Relaxed crystal structures

Ca4HfAs4 (R-3m), relaxed in r2SCAN:
{"group": "R-3m", "cell": {"a": 4.272, "c": 44.793}, "sites": [["Ca", "6c", 0, 0, 0.1386], ["Ca", "6c", 0, 0, 0.4052], ["Hf", "3a", 0, 0, 0], ["As", "6c", 0, 0, 0.2208], ["As", "6c", 0, 0, 0.3028]]}

Ca4HfAs4 (P-43n), relaxed in r2SCAN:
{"group": "P-43n", "cell": {"a": 12.544}, "sites": [["Hf", "2a", 0, 0, 0], ["Hf", "6c", 0.25, 0.5, 0], ["As", "8e", 0.1163, 0.1163, 0.1163], ["As", "24i", 0.1151, 0.3624, 0.3786], ["Ca", "8e", 0.3504, 0.3504, 0.3504], ["Ca", "24i", 0.3505, 0.1415, 0.0942]]}

Ca4HfAs4 (P-421c), relaxed in r2SCAN:
{"group": "P-42_1c", "cell": {"a": 8.27, "c": 7.275}, "sites": [["Hf", "2a", 0, 0, 0], ["As", "8e", 0.0925, 0.2493, 0.1896], ["Ca", "8e", 0.4039, 0.1979, 0.962]]}

Ca4HfAs4 (R3), relaxed in r2SCAN:
{"group": "R3", "cell": {"a": 12.149, "c": 15.651}, "sites": [["Ca", "3a", 0, 0, 0.32], ["Ca", "3a", 0, 0, 0.5638], ["Ca", "3a", 0, 0, 0.8225], ["Ca", "9b", 0.7883, 0.077, 0.6463], ["Hf", "9b", 0.469, 0.4155, 0.4831], ["Ca", "9b", 0.6228, 0.7457, 0.5602], ["Ca", "9b", 0.2907, 0.0722, 0.3928], ["As", "9b", 0.1595, 0.9558, 0.2032], ["As", "9b", 0.839, 0.5607, 0.2772], ["As", "9b", 0.1622, 0.9389, 0.7147], ["As", "9b", 0.1815, 0.2144, 0.4604]]}

Ca4HfAs4 (C2/m), relaxed in r2SCAN:
{"group": "C2/m", "cell": {"a": 13.489, "b": 4.091, "c": 16.776, "beta": 93.83}, "sites": [["As", "2a", 0, 0, 0], ["As", "2d", 0, 0.5, 0.5], ["As", "4i", 0.2634, 0, 0.1419], ["As", "4i", 0.0309, 0, 0.3014], ["As", "4i", 0.7544, 0, 0.4102], ["Ca", "4i", 0.9145, 0, 0.1508], ["Ca", "4i", 0.6467, 0, 0.0343], ["Ca", "4i", 0.6653, 0, 0.2482], ["Ca", "4i", 0.3907, 0, 0.3467], ["Hf", "4i", 0.1258, 0, 0.4456]]}

Ca4HfAs4 (C2/m), relaxed in r2SCAN:
{"group": "C2/m", "cell": {"a": 13.799, "b": 4.065, "c": 17.968, "beta": 111.98}, "sites": [["Hf", "2a", 0, 0, 0], ["Hf", "2c", 0, 0, 0.5], ["As", "4i", 0.979, 0, 0.1665], ["As", "4i", 0.6445, 0, 0.051], ["As", "4i", 0.8289, 0, 0.3467], ["As", "4i", 0.596, 0, 0.4482], ["Ca", "4i", 0.3166, 0, 0.0925], ["Ca", "4i", 0.6366, 0, 0.2061], ["Ca", "4i", 0.4363, 0, 0.2962], ["Ca", "4i", 0.2232, 0, 0.4051]]}

Ca4HfAs4 (Cmc21), relaxed in r2SCAN:
{"group": "Cmc2_1", "cell": {"a": 4.016, "b": 13.886, "c": 17.175}, "sites": [["As", "4a", 0, 0.5071, 0.244], ["As", "4a", 0, 0.2715, 0.0838], ["As", "4a", 0, 0.036, -0.0076], ["As", "4a", 0, 0.2505, 0.3786], ["Hf", "4a", 0, 0.6694, 0.0126], ["Ca", "4a", 0, 0.1524, 0.2284], ["Ca", "4a", 0, 0.9182, 0.1306], ["Ca", "4a", 0, 0.8959, 0.3339], ["Ca", "4a", 0, 0.6075, 0.43]]}

Ca4HfAs4 (Cm), relaxed in r2SCAN:
{"group": "Cm", "cell": {"a": 13.831, "b": 4.053, "c": 16.787, "beta": 91.89}, "sites": [["As", "2a", 0, 0, 0], ["As", "2a", 0.4934, 0, 0.4954], ["As", "2a", 0.2578, 0, 0.1387], ["As", "2a", 0.7397, 0, 0.8635], ["As", "2a", 0.0185, 0, 0.2992], ["As", "2a", 0.971, 0, 0.7011], ["As", "2a", 0.7368, 0, 0.4005], ["As", "2a", 0.2012, 0, 0.6013], ["Ca", "2a", 0.906, 0, 0.1495], ["Ca", "2a", 0.0906, 0, 0.8487], ["Ca", "2a", 0.6451, 0, 0.0315], ["Ca", "2a", 0.3557, 0, 0.9658], ["Ca", "2a", 0.6538, 0, 0.2414], ["Ca", "2a", 0.3241, 0, 0.7507], ["Ca", "2a", 0.3788, 0, 0.3457], ["Hf", "2a", 0.5751, 0, 0.6332], ["Hf", "2a", 0.115, 0, 0.438], ["Ca", "2a", 0.8465, 0, 0.5506]]}

Ca4HfAs4 (P21/c), relaxed in r2SCAN:
{"group": "P2_1/c", "cell": {"a": 7.063, "b": 17.397, "c": 8.166, "beta": 106.82}, "sites": [["Hf", "4e", 0.2886, 0.0344, 0.0803], ["Ca", "4e", 0.2648, 0.0435, 0.5598], ["Ca", "4e", 0.3024, 0.2561, 0.3252], ["Ca", "4e", 0.8255, 0.1448, 0.2022], ["Ca", "4e", 0.7965, 0.1514, 0.6959], ["As", "4e", 0.0023, -0.0074, 0.2233], ["As", "4e", 0.5053, 0.1093, 0.357], ["As", "4e", 0.5221, 0.0954, 0.8899], ["As", "4e", 0.0062, 0.2535, -0.0001]]}

Ca3As2 (Pnma), relaxed in r2SCAN:
{"group": "Pnma", "cell": {"a": 11.511, "b": 4.278, "c": 11.027}, "sites": [["Ca", "4c", 0.0462, 0.25, 0.1287], ["Ca", "4c", 0.3864, 0.25, 0.0536], ["Ca", "4c", 0.2268, 0.25, 0.8062], ["As", "4c", 0.3074, 0.25, 0.4974], ["As", "4c", 0.4943, 0.25, 0.8105]]}

Ca4HfAs4 (C2/m), relaxed in r2SCAN:
{"group": "C2/m", "cell": {"a": 13.874, "b": 4.07, "c": 18.571, "beta": 116.34}, "sites": [["Ca", "2a", 0, 0, 0], ["Ca", "2c", 0, 0, 0.5], ["As", "4i", 1.0072, 0, 0.2316], ["As", "4i", 0.6657, 0, 0.0591], ["As", "4i", 0.8035, 0, 0.3507], ["As", "4i", 0.6244, 0, 0.4535], ["Ca", "4i", 0.3276, 0, 0.0961], ["Ca", "4i", 0.6264, 0, 0.198], ["Ca", "4i", 0.4289, 0, 0.3082], ["Hf", "4i", 0.2089, 0, 0.3962]]}

Ca4HfAs4 (Pnma), relaxed in r2SCAN:
{"group": "Pnma", "cell": {"a": 17.356, "b": 4.03, "c": 13.812}, "sites": [["Hf", "4c", 0.0332, 0.25, 0.8933], ["Ca", "4c", 0.0455, 0.75, 0.3908], ["Ca", "4c", 0.251, 0.75, 0.9069], ["Ca", "4c", 0.1476, 0.75, 0.6581], ["Ca", "4c", 0.1518, 0.25, 0.1608], ["As", "4c", 0.0054, 0.75, 0.7712], ["As", "4c", 0.097, 0.75, 0.0105], ["As", "4c", 0.1109, 0.25, 0.5161], ["As", "4c", 0.252, 0.25, 0.76]]}

Ca4HfAs4 (P-3), relaxed in r2SCAN:
{"group": "P-3", "cell": {"a": 7.079, "c": 17.119}, "sites": [["Hf", "1a", 0, 0, 0], ["Hf", "2d", "1/3", "2/3", 0.0017], ["As", "6g", 0.6599, -0.0087, 0.0855], ["Ca", "6g", 0.3273, 0.0232, 0.1929], ["As", "2c", 0, 0, 0.3075], ["As", "2d", "1/3", "2/3", 0.7115], ["Ca", "6g", 0.6786, 0.04, 0.4003], ["As", "2d", "1/3", "2/3", 0.4757]]}

Ca4HfAs4 (Cm), relaxed in r2SCAN:
{"group": "Cm", "cell": {"a": 13.798, "b": 4.07, "c": 66.429, "beta": 93.07}, "sites": [["As", "2a", 0, 0, 0], ["Ca", "2a", 0.6438, 0, 0.0101], ["As", "2a", 0.2606, 0, 0.0374], ["Ca", "2a", 0.9101, 0, 0.0377], ["Ca", "2a", 0.6604, 0, 0.0645], ["As", "2a", 0.022, 0, 0.0747], ["Ca", "2a", 0.3837, 0, 0.085], ["As", "2a", 0.7828, 0, 0.1118], ["Ca", "2a", 0.1336, 0, 0.1119], ["Ca", "2a", 0.3972, 0, 0.139], ["As", "2a", 0.0409, 0, 0.149], ["Ca", "2a", 0.6843, 0, 0.1592], ["As", "2a", 0.2995, 0, 0.1861], ["Ca", "2a", 0.9489, 0, 0.1862], ["Ca", "2a", 0.6994, 0, 0.2133], ["As", "2a", 0.0607, 0, 0.2233], ["Ca", "2a", 0.4227, 0, 0.2336], ["As", "2a", 0.8211, 0, 0.2603], ["Ca", "2a", 0.1718, 0, 0.2605], ["Ca", "2a", 0.4351, 0, 0.2877], ["As", "2a", 0.079, 0, 0.2976], ["Ca", "2a", 0.7223, 0, 0.308], ["As", "2a", 0.338, 0, 0.3345], ["Ca", "2a", 0.9873, 0, 0.3349], ["Ca", "2a", 0.7391, 0, 0.362], ["As", "2a", 0.0998, 0, 0.3719], ["Ca", "2a", 0.4624, 0, 0.3826], ["As", "2a", 0.8602, 0, 0.4089], ["Ca", "2a", 0.2106, 0, 0.4091], ["Ca", "2a", 0.4765, 0, 0.4371], ["As", "2a", 0.1207, 0, 0.4467], ["Ca", "2a", 0.7671, 0, 0.4547], ["As", "2a", 0.3825, 0, 0.4802], ["Ca", "2a", 0.0315, 0, 0.4847], ["Ca", "2a", 0.7838, 0, 0.5078], ["As", "2a", 0.1512, 0, 0.5221], ["Ca", "2a", 0.5173, 0, 0.5353], ["As", "2a", 0.8738, 0, 0.5475], ["As", "2a", 0.3457, 0, 0.5969], ["As", "2a", 0.8221, 0, 0.6475], ["As", "2a", 0.2972, 0, 0.6977], ["As", "2a", 0.7723, 0, 0.7479], ["As", "2a", 0.2475, 0, 0.7981], ["As", "2a", 0.7234, 0, 0.8486], ["Hf", "2a", 0.2532, 0, 0.5581], ["Hf", "2a", 0.7304, 0, 0.6094], ["Hf", "2a", 0.2051, 0, 0.66], ["Hf", "2a", 0.6799, 0, 0.7103], ["Hf", "2a", 0.1549, 0, 0.7605], ["Hf", "2a", 0.6303, 0, 0.8105], ["Hf", "2a", 0.1069, 0, 0.8602], ["As", "2a", 0.6372, 0, 0.573], ["As", "2a", 0.1121, 0, 0.6233], ["As", "2a", 0.587, 0, 0.6734], ["As", "2a", 0.0619, 0, 0.7237], ["As", "2a", 0.5368, 0, 0.774], ["As", "2a", 0.0121, 0, 0.8242], ["As", "2a", 0.4841, 0, 0.8734], ["Ca", "2a", 0.9927, 0, 0.5851], ["Ca", "2a", 0.4667, 0, 0.635], ["Ca", "2a", 0.9421, 0, 0.6854], ["Ca", "2a", 0.417, 0, 0.7357], ["Ca", "2a", 0.8922, 0, 0.7859], ["Ca", "2a", 0.3662, 0, 0.8357], ["Ca", "2a", 0.8386, 0, 0.8869], ["As", "2a", 0.1953, 0, 0.9], ["Hf", "2a", 0.5692, 0, 0.9084], ["As", "2a", 0.9663, 0, 0.925], ["Ca", "2a", 0.3213, 0, 0.9378], ["Ca", "2a", 0.0893, 0, 0.9625], ["As", "2a", 0.7379, 0, 0.9661], ["Ca", "2a", 0.3546, 0, 0.9919]]}

Ca4HfAs4 (P-1), relaxed in r2SCAN:
{"group": "P-1", "cell": {"a": 7.025, "b": 8.274, "c": 33.584, "alpha": 90.75, "beta": 92.65, "gamma": 73.43}, "sites": [["As", "2i", -0.0003, 0.25, -0.0006], ["Ca", "2i", 0.7222, 0.0707, 0.0207], ["Ca", "2i", 0.7219, 0.5694, 0.0206], ["As", "2i", 0.5206, 0.3738, 0.0744], ["As", "2i", 0.5208, 0.8739, 0.0742], ["Ca", "2i", 0.2196, 0.1975, 0.0733], ["Ca", "2i", 0.2191, 0.6979, 0.0744], ["Ca", "2i", 0.7516, 0.0663, 0.1294], ["Ca", "2i", 0.7497, 0.5702, 0.1288], ["As", "2i", 0.0378, 0.2485, 0.1479], ["As", "2i", 0.0385, 0.7476, 0.1497], ["Ca", "2i", 0.3301, 0.425, 0.1646], ["Ca", "2i", 0.3298, 0.9283, 0.1649], ["As", "2i", 0.563, 0.1185, 0.2181], ["As", "2i", 0.5538, 0.6254, 0.2157], ["Ca", "2i", 0.8556, 0.3034, 0.2224], ["Ca", "2i", 0.8613, 0.7932, 0.2249], ["Ca", "2i", 0.3807, 0.4225, 0.2711], ["Ca", "2i", 0.3705, 0.9215, 0.2724], ["As", "2i", 0.1025, 0.7298, 0.3014], ["As", "2i", 0.088, 0.2586, 0.2963], ["Hf", "2i", 0.8758, 0.5434, 0.33], ["Ca", "2i", 0.8447, 0.0576, 0.325], ["As", "2i", 0.5946, 0.844, 0.3493], ["As", "2i", 0.5884, 0.3936, 0.3481], ["Hf", "2i", 0.3306, 0.6821, 0.372], ["Ca", "2i", 0.3236, 0.1818, 0.373], ["As", "2i", 0.0647, 0.9754, 0.4024], ["As", "2i", 0.0567, 0.518, 0.3987], ["Hf", "2i", 0.7936, 0.8158, 0.4256], ["Ca", "2i", 0.7953, 0.309, 0.4256], ["As", "2i", 0.5353, 0.102, 0.4518], ["As", "2i", 0.5203, 0.6468, 0.4466], ["Hf", "2i", 0.2648, 0.9351, 0.4735], ["Ca", "2i", 0.2683, 0.435, 0.4756], ["As", "2i", 0.0087, 0.2292, 0.5032]]}

Ca4HfAs4 (P212121), relaxed in r2SCAN:
{"group": "P2_12_12_1", "cell": {"a": 8.111, "b": 8.306, "c": 13.722}, "sites": [["Ca", "4a", 0.0641, 0.1526, 0.1251], ["Ca", "4a", 0.1496, 0.5543, 0.8889], ["Ca", "4a", 0.0747, 0.6098, 0.6176], ["Ca", "4a", 0.2342, 0.7771, 0.1693], ["Hf", "4a", 0.1592, 0.0534, 0.3796], ["As", "4a", 0.0945, 0.469, 0.2183], ["As", "4a", 0.1153, 0.9042, 0.744], ["As", "4a", 0.0559, 0.2959, 0.4881], ["As", "4a", 0.2554, 0.2217, 0.95]]}

Ca4HfAs4 (Cc), relaxed in r2SCAN:
{"group": "Cc", "cell": {"a": 11.668, "b": 11.693, "c": 7.306, "beta": 105.76}, "sites": [["Hf", "4a", 0, 0.798, 0], ["As", "4a", 0.8092, 0.8974, 0.8151], ["As", "4a", 0.0915, 0.7015, 0.7572], ["As", "4a", 0.123, 0.9549, 0.2089], ["As", "4a", 0.9433, 0.6395, 0.2125], ["Ca", "4a", 0.7076, 0.7144, 0.9871], ["Ca", "4a", 0.3039, 0.9088, 0.0072], ["Ca", "4a", 0.1163, 0.5051, 0.0163], ["Ca", "4a", 0.931, 0.1072, 0.9832]]}

Ca3As2 (Cmcm), relaxed in r2SCAN:
{"group": "Cmcm", "cell": {"a": 4.214, "b": 13.902, "c": 9.734}, "sites": [["As", "4a", 0, 0, 0], ["As", "4c", 0, 0.2498, 0.25], ["Ca", "4c", 0, 0.895, 0.25], ["Ca", "8f", 0, 0.6395, 0.0655]]}

Ca4HfAs4 (P212121), relaxed in r2SCAN+rVV10:
{"group": "P2_12_12_1", "cell": {"a": 8.042, "b": 8.274, "c": 13.628}, "sites": [["Ca", "4a", 0.066, 0.148, 0.1242], ["Ca", "4a", 0.1498, 0.554, 0.8897], ["Ca", "4a", 0.0766, 0.6098, 0.6171], ["Ca", "4a", 0.2398, 0.7744, 0.1751], ["Hf", "4a", 0.1599, 0.0557, 0.381], ["As", "4a", 0.093, 0.4659, 0.2183], ["As", "4a", 0.1121, 0.9023, 0.7443], ["As", "4a", 0.0505, 0.299, 0.4884], ["As", "4a", 0.2553, 0.2226, 0.9484]]}

Ca4HfAs4 (C2/c), relaxed in r2SCAN:
{"group": "C2/c", "cell": {"a": 11.053, "b": 11.022, "c": 14.825, "beta": 108.13}, "sites": [["Ca", "4c", 0.25, 0.25, 0], ["Ca", "4e", 0, 0.1132, 0.25], ["Ca", "8f", 0.0533, 0.3598, 0.1243], ["Ca", "8f", 0.1861, 0.3949, 0.7799], ["Ca", "8f", 0.2431, 0.0777, 0.4695], ["Hf", "8f", 0.0559, 0.1433, 0.6246], ["As", "8f", 0.0121, 0.3805, 0.9077], ["As", "8f", 0.0725, 0.1021, 0.0707], ["As", "8f", 0.1602, 0.1015, 0.8198], ["As", "8f", 0.1944, 0.3029, 0.3432]]}

Ca4TiAs4 (P212121), relaxed in r2SCAN:
{"group": "P2_12_12_1", "cell": {"a": 8.105, "b": 8.225, "c": 13.568}, "sites": [["Ca", "4a", 0.0647, 0.1627, 0.1269], ["Ca", "4a", 0.1441, 0.5568, 0.8872], ["Ca", "4a", 0.0728, 0.5995, 0.6155], ["Ca", "4a", 0.2217, 0.7884, 0.1667], ["Ti", "4a", 0.157, 0.0511, 0.3769], ["As", "4a", 0.0901, 0.4778, 0.2162], ["As", "4a", 0.122, 0.8946, 0.7485], ["As", "4a", 0.0723, 0.2833, 0.4846], ["As", "4a", 0.2578, 0.2128, 0.9487]]}

Ca4TiAs4 (C2/c), relaxed in r2SCAN:
{"group": "C2/c", "cell": {"a": 10.905, "b": 10.866, "c": 14.679, "beta": 107.74}, "sites": [["Ca", "4c", 0.25, 0.25, 0], ["Ca", "4e", 0, 0.1113, 0.25], ["Ca", "8f", 0.0508, 0.3608, 0.1232], ["Ca", "8f", 0.1868, 0.3938, 0.7803], ["Ca", "8f", 0.2375, 0.0775, 0.4688], ["Ti", "8f", 0.0557, 0.144, 0.625], ["As", "8f", 0.0085, 0.376, 0.9085], ["As", "8f", 0.0689, 0.0978, 0.0673], ["As", "8f", 0.1552, 0.1056, 0.8168], ["As", "8f", 0.198, 0.3055, 0.341]]}

Ca4HfAs4 (C2/c), relaxed in r2SCAN+rVV10:
{"group": "C2/c", "cell": {"a": 11.006, "b": 10.978, "c": 14.763, "beta": 108.06}, "sites": [["Ca", "4c", 0.25, 0.25, 0], ["Ca", "4e", 0, 0.1127, 0.25], ["Ca", "8f", 0.0532, 0.3593, 0.1244], ["Ca", "8f", 0.1861, 0.3958, 0.7798], ["Ca", "8f", 0.2433, 0.0774, 0.4697], ["Hf", "8f", 0.0556, 0.1438, 0.6246], ["As", "8f", 0.0124, 0.3814, 0.908], ["As", "8f", 0.0726, 0.1018, 0.0706], ["As", "8f", 0.1607, 0.1019, 0.8198], ["As", "8f", 0.1942, 0.3024, 0.343]]}
